Relaxed structures: P4/nmm SrHCl(001) on Pnma LaAsTe(001)

2 cells of SrHCl(001) on 1 of LaAsTe(001), with [100] along [010]; the film is strained by +2.4% and −3.3% in the plane and +0.6% along its normal. The learned potential PET-MAD placed the film on the substrate, for up to three pairs of terminations. DFT then relaxed up to 6 Å on each side of the interface, with the rest of the substrate held and the rest of the film rigid, and the same atoms of each slab alone.

The interface (10 As, 12 Cl, 12 H, 10 La, 12 Sr and 10 Te atoms), relaxed in r2SCAN+rVV10:
66
Lattice="4.1834 0 0 0 7.8981 0 0 0 60.48" pbc="T T F"
Te 1.048 3.256 7.343
La 3.146 5.448 7.931
As 3.135 0.599 8.565
As 1.047 7.234 9.478
La 1.046 2.127 10.628
Te 3.138 4.531 10.874
Te 3.138 0.729 12.744
La 1.046 6.134 12.691
As 1.046 3.251 13.906
As 3.138 4.647 14.705
La 3.138 1.764 15.92
Te 1.046 7.169 15.867
Te 1.046 3.22 17.924
La 3.138 5.713 17.871
As 3.138 0.698 19.086
As 1.046 7.2 19.885
Te 3.138 4.678 21.047
La 1.046 2.185 21.1
Te 3.138 0.729 23.105
La 1.046 6.134 23.051
As 1.046 3.251 24.266
As 3.138 4.647 25.065
Te 1.046 7.169 26.227
La 3.138 1.764 26.281
Te 1.046 3.339 28.145
La 3.137 5.764 28.303
As 3.136 0.703 29.444
As 1.045 7.26 30.386
La 1.044 2.392 31.153
Te 3.136 4.69 31.567
Cl 1.041 2.225 34.102
Cl 1.041 6.447 34.321
Sr 3.132 4.412 35.11
Sr 3.132 0.366 35.372
H 3.132 2.429 36.604
H 1.04 4.327 36.572
H 1.04 0.444 36.716
H 3.132 6.287 36.699
Sr 1.04 6.309 38.043
Sr 1.04 2.414 38.07
Cl 3.132 0.413 39.092
Cl 3.132 4.362 39.092
Cl 1.04 2.388 41.156
Cl 1.04 6.337 41.156
Sr 3.131 0.413 42.198
Sr 3.131 4.362 42.198
H 1.04 0.413 43.613
H 3.132 2.387 43.622
H 1.04 4.362 43.613
H 3.132 6.337 43.622
Sr 1.04 2.387 45.037
Sr 1.04 6.337 45.037
Cl 3.132 0.413 46.078
Cl 3.132 4.362 46.078
Cl 1.04 2.388 48.142
Cl 1.04 6.337 48.142
Sr 3.13 0.415 49.199
Sr 3.13 4.364 49.199
H 1.042 0.414 50.603
H 3.13 2.39 50.611
H 1.042 4.363 50.603
H 3.13 6.339 50.611
Sr 1.044 2.391 52.02
Sr 1.044 6.34 52.02
Cl 3.135 0.418 53.138
Cl 3.135 4.368 53.138

The strained slab of P4/nmm SrHCl(001) alone (12 Cl, 12 H and 12 Sr atoms), relaxed in r2SCAN+rVV10:
36
Lattice="4.1834 0 0 0 7.8981 0 0 0 33.6" pbc="T T F"
Cl 1.037 2.402 7.305
Cl 1.037 6.351 7.305
Sr 3.131 0.427 8.413
Sr 3.13 4.376 8.413
H 1.037 0.426 9.818
H 3.129 2.402 9.828
H 1.037 4.375 9.818
H 3.129 6.35 9.828
Sr 1.037 2.4 11.237
Sr 1.037 6.349 11.236
Cl 3.128 0.424 12.276
Cl 3.128 4.373 12.276
Cl 1.036 2.398 14.339
Cl 1.036 6.347 14.339
Sr 3.128 0.424 15.381
Sr 3.128 4.373 15.381
H 1.036 0.424 16.796
H 3.128 2.398 16.805
H 1.036 4.373 16.796
H 3.128 6.347 16.805
Sr 1.036 2.398 18.22
Sr 1.036 6.347 18.22
Cl 3.128 0.424 19.262
Cl 3.128 4.373 19.262
Cl 1.036 2.398 21.325
Cl 1.036 6.347 21.325
Sr 3.127 0.426 22.383
Sr 3.127 4.375 22.383
H 1.038 0.425 23.787
H 3.127 2.401 23.794
H 1.038 4.374 23.787
H 3.127 6.35 23.794
Sr 1.041 2.402 25.203
Sr 1.041 6.351 25.203
Cl 3.131 0.429 26.321
Cl 3.131 4.378 26.321
